Relaxed surfaces of Ga27As25N2 (P1)

Miller indices refer to the conventional cell with roughly a = 6.9 Å, b = 12.0 Å, c = 16.5 Å, alpha = 108.8°, beta = 94.2°, gamma = 106.7°. A slab's termination, or an adsorbate's site, needn't be the most stable one. Unless it was free, the lattice is the bulk crystal's, which may come from another functional.

A (-111) slab with O added as an adsorbate (50 As, 54 Ga, 4 N and 1 O atoms), relaxed in RPBE with the first 72 atoms held:
109
Lattice="12.1376 0 0 -4.0448 17.102 0 0 0 24.1748" pbc="T T F"
As 1.989 1.705 5.489
As 6.025 1.699 5.511
As 10.063 1.682 5.511
As 6.14 12.808 5.548
As 1.881 7.575 5.566
As 6.128 7.582 5.562
As 10.074 7.62 5.602
As 1.86 12.83 5.622
As -2.058 12.655 5.676
Ga 8.039 0.448 6.202
Ga -0.031 0.464 6.181
Ga 4.001 0.465 6.196
Ga 4.005 11.796 6.229
Ga -0.078 6.285 6.259
Ga 8.085 6.293 6.261
Ga 4.007 6.452 6.284
Ga -0.045 11.489 6.494
Ga 8.053 11.496 6.47
Ga 2.003 2.911 7.713
Ga 6.015 2.904 7.734
Ga 6.406 8.854 7.736
Ga -2.058 8.972 7.742
Ga -2.062 14.172 7.722
Ga 6.043 14.194 7.673
Ga 10.063 2.848 7.753
As -0.058 4.354 7.811
As 4.012 4.446 7.766
As 8.059 4.376 7.828
Ga 1.603 8.829 7.753
As 4.002 9.95 7.806
N 8.141 10.046 7.844
Ga 1.961 14.201 7.755
As -0.055 15.68 7.789
As 4.001 15.662 7.787
As 8.065 15.677 7.765
N -0.129 10.033 7.858
Ga -0.067 11.247 9.483
Ga 8.09 11.262 9.466
Ga 3.992 11.474 9.748
As 2.008 1.475 9.849
Ga -0.07 5.857 9.829
Ga 8.069 5.901 9.843
Ga 4.016 5.984 9.774
As 1.899 7.359 9.805
As 6.099 7.419 9.805
As 10.089 7.389 9.757
As -2.055 12.748 9.803
As 6.09 12.799 9.763
Ga -0.001 0.004 9.855
As 10.064 1.415 9.885
As 6.009 1.461 9.872
As 1.906 12.794 9.861
Ga -0.041 17.064 9.895
Ga 3.966 17.076 9.894
Ga 1.997 2.977 11.832
As 8.064 4.404 11.85
As 4.012 4.466 11.801
As -0.056 10.192 11.807
As 8.122 10.174 11.78
Ga 6.065 14.231 11.844
Ga 10.063 2.913 11.868
Ga 6.018 2.971 11.851
As -0.066 4.384 11.85
Ga -2.044 8.687 11.886
Ga 1.936 8.7 11.899
Ga 6.044 8.794 11.926
As 3.936 10.167 11.88
As 3.957 15.571 11.905
As 8.125 15.608 11.863
As -0.051 15.563 11.955
Ga -2.038 14.022 12.098
Ga 1.935 14.038 12.125
N -1.881 12.791 13.679
Ga 0 11.746 13.777
N 1.879 12.866 13.768
As 1.935 1.428 13.878
As 5.962 1.447 13.885
As 10.026 1.401 13.907
As 1.957 7.24 13.94
As 10.083 7.225 13.927
Ga 3.66 11.68 13.896
Ga 8.43 11.685 13.864
As 6.026 12.846 13.882
Ga -0.05 5.738 14.013
Ga 4.006 5.802 13.991
Ga 8.036 5.783 14.013
As 6.026 7.295 13.952
Ga -0.097 17.031 13.989
Ga 3.918 17.047 13.968
Ga 8 16.996 14.006
Ga 1.9 14.311 15.129
Ga -1.756 14.046 15.167
Ga -2.034 9.181 15.425
Ga 1.962 9.198 15.447
Ga 6.032 9.326 15.396
Ga 5.801 14.743 15.427
Ga 1.966 3.285 15.496
Ga 6.001 3.305 15.509
Ga 10.04 3.281 15.506
O 8.706 14.103 15.903
As -0.043 10.538 15.999
As -0.061 15.505 16.04
As 3.925 10.481 16.122
As 8.146 10.475 16.078
As 3.682 15.695 16.101
As -0.064 4.492 16.208
As 3.979 4.535 16.184
As 8.027 4.52 16.207
As 7.895 15.731 16.241

A (-111) slab (50 As, 54 Ga and 4 N atoms), relaxed in RPBE with the first 72 atoms held:
108
Lattice="12.1376 0 0 -4.0448 17.102 0 0 0 24.1748" pbc="T T F"
As 1.989 1.705 5.489
As 6.025 1.699 5.511
As 10.063 1.682 5.511
As 6.14 12.808 5.548
As 1.881 7.575 5.566
As 6.128 7.582 5.562
As 10.074 7.62 5.602
As 1.86 12.83 5.622
As -2.058 12.655 5.676
Ga 8.039 0.448 6.202
Ga -0.031 0.464 6.181
Ga 4.001 0.465 6.196
Ga 4.005 11.796 6.229
Ga -0.078 6.285 6.259
Ga 8.085 6.293 6.261
Ga 4.007 6.452 6.284
Ga -0.045 11.489 6.494
Ga 8.053 11.496 6.47
Ga 2.003 2.911 7.713
Ga 6.015 2.904 7.734
Ga 6.406 8.854 7.736
Ga -2.058 8.972 7.742
Ga -2.062 14.172 7.722
Ga 6.043 14.194 7.673
Ga 10.063 2.848 7.753
As -0.058 4.354 7.811
As 4.012 4.446 7.766
As 8.059 4.376 7.828
Ga 1.603 8.829 7.753
As 4.002 9.95 7.806
N 8.141 10.046 7.844
Ga 1.961 14.201 7.755
As -0.055 15.68 7.789
As 4.001 15.662 7.787
As 8.065 15.677 7.765
N -0.129 10.033 7.858
Ga -0.067 11.247 9.483
Ga 8.09 11.262 9.466
Ga 3.992 11.474 9.748
As 2.008 1.475 9.849
Ga -0.07 5.857 9.829
Ga 8.069 5.901 9.843
Ga 4.016 5.984 9.774
As 1.899 7.359 9.805
As 6.099 7.419 9.805
As 10.089 7.389 9.757
As -2.055 12.748 9.803
As 6.09 12.799 9.763
Ga -0.001 0.004 9.855
As 10.064 1.415 9.885
As 6.009 1.461 9.872
As 1.906 12.794 9.861
Ga -0.041 17.064 9.895
Ga 3.966 17.076 9.894
Ga 1.997 2.977 11.832
As 8.064 4.404 11.85
As 4.012 4.466 11.801
As -0.056 10.192 11.807
As 8.122 10.174 11.78
Ga 6.065 14.231 11.844
Ga 10.063 2.913 11.868
Ga 6.018 2.971 11.851
As -0.066 4.384 11.85
Ga -2.044 8.687 11.886
Ga 1.936 8.7 11.899
Ga 6.044 8.794 11.926
As 3.936 10.167 11.88
As 3.957 15.571 11.905
As 8.125 15.608 11.863
As -0.051 15.563 11.955
Ga -2.038 14.022 12.098
Ga 1.935 14.038 12.125
N -1.979 12.867 13.744
Ga 8.426 11.668 13.821
Ga -0.042 11.789 13.821
As 6.032 12.775 13.83
N 1.889 12.864 13.768
As 2 1.44 13.882
As 6.011 1.418 13.89
As 10.073 1.386 13.908
As 1.962 7.237 13.939
As 10.084 7.228 13.932
Ga 3.628 11.662 13.887
Ga -0.046 5.739 14.015
Ga 4.016 5.802 13.994
Ga 8.043 5.779 14.018
As 6.034 7.299 13.957
Ga -0.051 17.003 14.024
Ga 3.984 17.013 13.993
Ga 8.085 17.025 13.965
Ga -2.057 14.295 15.14
Ga 1.969 14.296 15.157
Ga -2.03 9.187 15.427
Ga 1.951 9.193 15.446
Ga 6.025 9.34 15.39
Ga 6.035 14.617 15.412
Ga 1.989 3.291 15.507
Ga 6.025 3.283 15.504
Ga 10.072 3.263 15.511
As -0.045 10.539 16.018
As -0.047 15.435 16.028
As 3.914 10.483 16.119
As 8.147 10.493 16.055
As 3.883 15.608 16.096
As 8.183 15.625 16.074
As -0.045 4.493 16.212
As 4.011 4.53 16.183
As 8.051 4.501 16.201

A (-111) slab with CO added as an adsorbate (50 As, 1 C, 54 Ga, 4 N and 1 O atoms), relaxed in RPBE with the first 72 atoms held:
110
Lattice="12.1376 0 0 -4.0448 17.102 0 0 0 24.1748" pbc="T T F"
As 1.989 1.705 5.489
As 6.025 1.699 5.511
As 10.063 1.682 5.511
As 6.14 12.808 5.548
As 1.881 7.575 5.566
As 6.128 7.582 5.562
As 10.074 7.62 5.602
As 1.86 12.83 5.622
As -2.058 12.655 5.676
Ga 8.039 0.448 6.202
Ga -0.031 0.464 6.181
Ga 4.001 0.465 6.196
Ga 4.005 11.796 6.229
Ga -0.078 6.285 6.259
Ga 8.085 6.293 6.261
Ga 4.007 6.452 6.284
Ga -0.045 11.489 6.494
Ga 8.053 11.496 6.47
Ga 2.003 2.911 7.713
Ga 6.015 2.904 7.734
Ga 6.406 8.854 7.736
Ga -2.058 8.972 7.742
Ga -2.062 14.172 7.722
Ga 6.043 14.194 7.673
Ga 10.063 2.848 7.753
As -0.058 4.354 7.811
As 4.012 4.446 7.766
As 8.059 4.376 7.828
Ga 1.603 8.829 7.753
As 4.002 9.95 7.806
N 8.141 10.046 7.844
Ga 1.961 14.201 7.755
As -0.055 15.68 7.789
As 4.001 15.662 7.787
As 8.065 15.677 7.765
N -0.129 10.033 7.858
Ga -0.067 11.247 9.483
Ga 8.09 11.262 9.466
Ga 3.992 11.474 9.748
As 2.008 1.475 9.849
Ga -0.07 5.857 9.829
Ga 8.069 5.901 9.843
Ga 4.016 5.984 9.774
As 1.899 7.359 9.805
As 6.099 7.419 9.805
As 10.089 7.389 9.757
As -2.055 12.748 9.803
As 6.09 12.799 9.763
Ga -0.001 0.004 9.855
As 10.064 1.415 9.885
As 6.009 1.461 9.872
As 1.906 12.794 9.861
Ga -0.041 17.064 9.895
Ga 3.966 17.076 9.894
Ga 1.997 2.977 11.832
As 8.064 4.404 11.85
As 4.012 4.466 11.801
As -0.056 10.192 11.807
As 8.122 10.174 11.78
Ga 6.065 14.231 11.844
Ga 10.063 2.913 11.868
Ga 6.018 2.971 11.851
As -0.066 4.384 11.85
Ga -2.044 8.687 11.886
Ga 1.936 8.7 11.899
Ga 6.044 8.794 11.926
As 3.936 10.167 11.88
As 3.957 15.571 11.905
As 8.125 15.608 11.863
As -0.051 15.563 11.955
Ga -2.038 14.022 12.098
Ga 1.935 14.038 12.125
N -1.977 12.865 13.742
Ga 8.426 11.664 13.823
Ga -0.04 11.795 13.814
As 6.032 12.769 13.833
N 1.888 12.863 13.766
As 2.002 1.441 13.883
As 6.011 1.417 13.889
As 10.073 1.387 13.908
As 1.965 7.241 13.943
As 10.083 7.234 13.937
As 6.035 7.31 13.941
Ga 3.629 11.658 13.89
Ga -0.046 5.745 14.013
Ga 4.024 5.807 13.99
Ga 8.038 5.784 14.013
Ga -0.05 17.002 14.024
Ga 3.984 17.012 13.994
Ga 8.087 17.025 13.966
Ga -2.056 14.293 15.137
Ga 1.968 14.294 15.155
Ga -2.024 9.199 15.43
Ga 1.949 9.202 15.448
Ga 6.035 14.614 15.409
Ga 1.987 3.294 15.506
Ga 6.026 3.281 15.501
Ga 10.075 3.265 15.508
Ga 6.029 9.258 15.524
As -0.042 10.552 16.015
As -0.047 15.435 16.027
As 3.904 10.498 16.129
As 8.161 10.51 16.066
As 3.883 15.606 16.095
As 8.183 15.623 16.072
As -0.045 4.498 16.212
As 4.013 4.53 16.178
As 8.051 4.5 16.195
C 6.093 8.163 17.552
O 6.147 7.767 18.618

A (-111) slab with CO added as an adsorbate (50 As, 1 C, 54 Ga, 4 N and 1 O atoms), relaxed in RPBE with the first 72 atoms held:
110
Lattice="12.1376 0 0 -4.0448 17.102 0 0 0 24.1748" pbc="T T F"
As -0.047 4.494 5.46
As 4.01 4.532 5.489
As 8.05 4.503 5.471
As 3.913 10.483 5.556
As 8.148 10.493 5.62
As -0.049 15.438 5.646
As 3.88 15.609 5.577
As 8.18 15.625 5.6
As -0.045 10.54 5.657
Ga 1.988 3.291 6.166
Ga 6.024 3.283 6.169
Ga 10.07 3.263 6.163
Ga -2.03 9.188 6.249
Ga 1.951 9.194 6.231
Ga 6.024 9.338 6.284
Ga 6.032 14.616 6.264
Ga -2.059 14.296 6.535
Ga 1.967 14.297 6.517
Ga -0.046 5.737 7.659
Ga 4.016 5.8 7.679
Ga 8.043 5.778 7.656
As 1.962 7.236 7.737
As 10.085 7.228 7.744
As 6.034 7.298 7.719
Ga -0.052 17.003 7.651
Ga 3.982 17.012 7.681
Ga 8.085 17.024 7.708
As 1.999 1.441 7.794
As 6.01 1.42 7.786
As 10.072 1.386 7.769
Ga 3.625 11.662 7.787
As 6.03 12.773 7.846
Ga 8.426 11.668 7.852
Ga -0.043 11.792 7.854
N -1.979 12.867 7.93
N 1.887 12.865 7.907
Ga 1.935 14.038 9.549
Ga -2.038 14.022 9.577
Ga 6.044 8.794 9.749
As -0.051 15.563 9.72
Ga 10.063 2.913 9.807
Ga 1.997 2.977 9.842
Ga 6.018 2.971 9.823
As -0.066 4.384 9.825
As 8.064 4.404 9.825
Ga -2.044 8.687 9.789
Ga 1.936 8.7 9.776
As 3.936 10.167 9.795
Ga 6.065 14.231 9.83
As 3.957 15.571 9.769
As 8.125 15.608 9.811
As 4.012 4.466 9.874
As -0.056 10.192 9.868
As 8.122 10.174 9.895
Ga -0.001 0.004 11.82
As 10.064 1.415 11.79
As 2.008 1.475 11.826
As 6.009 1.461 11.803
Ga -0.07 5.857 11.845
Ga 8.069 5.901 11.832
As 1.906 12.794 11.814
Ga -0.041 17.064 11.78
Ga 3.966 17.076 11.781
Ga 4.016 5.984 11.901
As 1.899 7.359 11.87
As 6.099 7.419 11.87
As 10.089 7.389 11.918
Ga 3.992 11.474 11.927
As -2.055 12.748 11.871
As 6.09 12.799 11.912
Ga -0.067 11.247 12.192
Ga 8.09 11.262 12.209
As 8.064 4.391 13.838
N -0.13 10.031 13.817
N 8.142 10.041 13.83
Ga 6.028 2.911 13.934
Ga 10.057 2.855 13.917
As -0.056 4.357 13.868
As 4.018 4.448 13.913
Ga 1.606 8.837 13.917
Ga 6.408 8.844 13.941
Ga -2.059 8.966 13.934
As 4.001 9.949 13.867
Ga 1.962 14.2 13.919
As -0.053 15.681 13.888
As 4.002 15.658 13.887
As 8.066 15.677 13.912
Ga 2.006 2.917 13.959
Ga -2.061 14.173 13.953
Ga 6.044 14.192 14.002
Ga -0.045 11.488 15.178
Ga 8.052 11.491 15.203
Ga -0.06 6.291 15.418
Ga 4.02 6.459 15.389
Ga 3.999 11.793 15.443
Ga 8.039 0.443 15.468
Ga -0.027 0.466 15.491
Ga 3.999 0.467 15.477
Ga 8.109 6.203 15.544
As -2.059 12.651 15.997
As 1.897 7.582 16.104
As 6.133 7.596 16.11
As 10.099 7.63 16.08
As 1.859 12.831 16.054
As 6.138 12.802 16.124
As 1.991 1.709 16.185
As 6.029 1.696 16.156
As 10.063 1.678 16.156
C 8.172 5.094 17.591
O 8.133 4.838 18.701

A (-111) slab with CO added as an adsorbate (50 As, 1 C, 54 Ga, 4 N and 1 O atoms), relaxed in RPBE with the first 72 atoms held:
110
Lattice="12.1376 0 0 -4.0448 17.102 0 0 0 24.1748" pbc="T T F"
As -0.047 4.494 5.46
As 4.01 4.532 5.489
As 8.05 4.503 5.471
As 3.913 10.483 5.556
As 8.148 10.493 5.62
As -0.049 15.438 5.646
As 3.88 15.609 5.577
As 8.18 15.625 5.6
As -0.045 10.54 5.657
Ga 1.988 3.291 6.166
Ga 6.024 3.283 6.169
Ga 10.07 3.263 6.163
Ga -2.03 9.188 6.249
Ga 1.951 9.194 6.231
Ga 6.024 9.338 6.284
Ga 6.032 14.616 6.264
Ga -2.059 14.296 6.535
Ga 1.967 14.297 6.517
Ga -0.046 5.737 7.659
Ga 4.016 5.8 7.679
Ga 8.043 5.778 7.656
As 1.962 7.236 7.737
As 10.085 7.228 7.744
As 6.034 7.298 7.719
Ga -0.052 17.003 7.651
Ga 3.982 17.012 7.681
Ga 8.085 17.024 7.708
As 1.999 1.441 7.794
As 6.01 1.42 7.786
As 10.072 1.386 7.769
Ga 3.625 11.662 7.787
As 6.03 12.773 7.846
Ga 8.426 11.668 7.852
Ga -0.043 11.792 7.854
N -1.979 12.867 7.93
N 1.887 12.865 7.907
Ga 1.935 14.038 9.549
Ga -2.038 14.022 9.577
Ga 6.044 8.794 9.749
As -0.051 15.563 9.72
Ga 10.063 2.913 9.807
Ga 1.997 2.977 9.842
Ga 6.018 2.971 9.823
As -0.066 4.384 9.825
As 8.064 4.404 9.825
Ga -2.044 8.687 9.789
Ga 1.936 8.7 9.776
As 3.936 10.167 9.795
Ga 6.065 14.231 9.83
As 3.957 15.571 9.769
As 8.125 15.608 9.811
As 4.012 4.466 9.874
As -0.056 10.192 9.868
As 8.122 10.174 9.895
Ga -0.001 0.004 11.82
As 10.064 1.415 11.79
As 2.008 1.475 11.826
As 6.009 1.461 11.803
Ga -0.07 5.857 11.845
Ga 8.069 5.901 11.832
As 1.906 12.794 11.814
Ga -0.041 17.064 11.78
Ga 3.966 17.076 11.781
Ga 4.016 5.984 11.901
As 1.899 7.359 11.87
As 6.099 7.419 11.87
As 10.089 7.389 11.918
Ga 3.992 11.474 11.927
As -2.055 12.748 11.871
As 6.09 12.799 11.912
Ga -0.067 11.247 12.192
Ga 8.09 11.262 12.209
As 4.066 4.363 13.833
As 8.088 4.355 13.833
Ga 10.088 2.841 13.914
Ga 6.058 2.863 13.924
As -0.027 4.342 13.852
As 4.107 9.987 13.936
N 8.086 10.065 13.873
N -0.44 10.345 13.903
Ga -2.126 14.208 13.943
Ga 1.938 14.253 13.893
As -0.094 15.693 13.874
As 3.986 15.684 13.871
As 8.019 15.702 13.898
Ga 2.02 2.892 13.955
Ga 6.382 8.824 13.986
Ga 9.833 8.945 13.964
Ga 6.004 14.206 13.995
Ga 2.103 8.471 14.119
C 0.505 9.671 14.639
Ga 7.944 11.542 15.245
Ga 8.168 6.245 15.422
Ga -0.034 0.472 15.499
Ga 4.001 0.465 15.477
Ga 8.047 0.451 15.478
Ga 0.066 6.223 15.463
Ga 4.174 6.155 15.505
Ga 3.863 11.851 15.518
Ga -0.285 11.808 15.57
O 0.491 9.911 15.9
As 6.196 7.488 16.141
As 10.159 7.573 16.063
As 6.026 12.847 16.137
As -2.356 12.931 16.136
As 1.813 13.08 16.089
As 1.992 1.704 16.189
As 6.03 1.692 16.163
As 10.066 1.692 16.168
As 2.152 7.219 16.337

A (-111) slab with CO added as an adsorbate (50 As, 1 C, 54 Ga, 4 N and 1 O atoms), relaxed in RPBE with the first 72 atoms held:
110
Lattice="12.1376 0 0 -4.0448 17.102 0 0 0 24.1748" pbc="T T F"
As 1.989 1.705 5.489
As 6.025 1.699 5.511
As 10.063 1.682 5.511
As 6.14 12.808 5.548
As 1.881 7.575 5.566
As 6.128 7.582 5.562
As 10.074 7.62 5.602
As 1.86 12.83 5.622
As -2.058 12.655 5.676
Ga 8.039 0.448 6.202
Ga -0.031 0.464 6.181
Ga 4.001 0.465 6.196
Ga 4.005 11.796 6.229
Ga -0.078 6.285 6.259
Ga 8.085 6.293 6.261
Ga 4.007 6.452 6.284
Ga -0.045 11.489 6.494
Ga 8.053 11.496 6.47
Ga 2.003 2.911 7.713
Ga 6.015 2.904 7.734
Ga 6.406 8.854 7.736
Ga -2.058 8.972 7.742
Ga -2.062 14.172 7.722
Ga 6.043 14.194 7.673
Ga 10.063 2.848 7.753
As -0.058 4.354 7.811
As 4.012 4.446 7.766
As 8.059 4.376 7.828
Ga 1.603 8.829 7.753
As 4.002 9.95 7.806
N 8.141 10.046 7.844
Ga 1.961 14.201 7.755
As -0.055 15.68 7.789
As 4.001 15.662 7.787
As 8.065 15.677 7.765
N -0.129 10.033 7.858
Ga -0.067 11.247 9.483
Ga 8.09 11.262 9.466
Ga 3.992 11.474 9.748
As 2.008 1.475 9.849
Ga -0.07 5.857 9.829
Ga 8.069 5.901 9.843
Ga 4.016 5.984 9.774
As 1.899 7.359 9.805
As 6.099 7.419 9.805
As 10.089 7.389 9.757
As -2.055 12.748 9.803
As 6.09 12.799 9.763
Ga -0.001 0.004 9.855
As 10.064 1.415 9.885
As 6.009 1.461 9.872
As 1.906 12.794 9.861
Ga -0.041 17.064 9.895
Ga 3.966 17.076 9.894
Ga 1.997 2.977 11.832
As 8.064 4.404 11.85
As 4.012 4.466 11.801
As -0.056 10.192 11.807
As 8.122 10.174 11.78
Ga 6.065 14.231 11.844
Ga 10.063 2.913 11.868
Ga 6.018 2.971 11.851
As -0.066 4.384 11.85
Ga -2.044 8.687 11.886
Ga 1.936 8.7 11.899
Ga 6.044 8.794 11.926
As 3.936 10.167 11.88
As 3.957 15.571 11.905
As 8.125 15.608 11.863
As -0.051 15.563 11.955
Ga -2.038 14.022 12.098
Ga 1.935 14.038 12.125
N 1.96 12.881 13.811
N -1.685 13.21 13.842
As 6.062 1.448 13.876
As 10.093 1.415 13.889
As 2.044 1.457 13.866
As 1.94 7.214 13.924
As 5.985 7.211 13.879
As 10.06 7.217 13.918
Ga 3.673 11.633 13.939
Ga 0.243 11.736 13.859
As 5.935 12.822 13.898
Ga -4.025 17.084 13.936
Ga -0.066 5.732 14.009
Ga 3.977 5.755 13.981
Ga 8.031 5.758 14.011
Ga 7.933 11.315 14.028
Ga 0.022 17.046 14.009
Ga 4.028 17.029 13.986
C -2.613 12.516 14.563
Ga 2.085 14.344 15.195
Ga 1.991 3.29 15.508
Ga 6.038 3.293 15.512
Ga 10.074 3.272 15.514
Ga 5.871 9.031 15.518
Ga 1.885 9.138 15.459
Ga 9.976 9.128 15.476
Ga -1.821 14.63 15.545
Ga 6.184 14.683 15.489
O -2.603 12.741 15.83
As -0.114 10.487 16.019
As 4.001 15.654 16.107
As 8.229 15.906 16.122
As -0.041 4.497 16.212
As 4.011 4.525 16.19
As 8.058 4.512 16.215
As 3.861 10.381 16.153
As 0.262 15.72 16.163
As 7.886 10.134 16.301
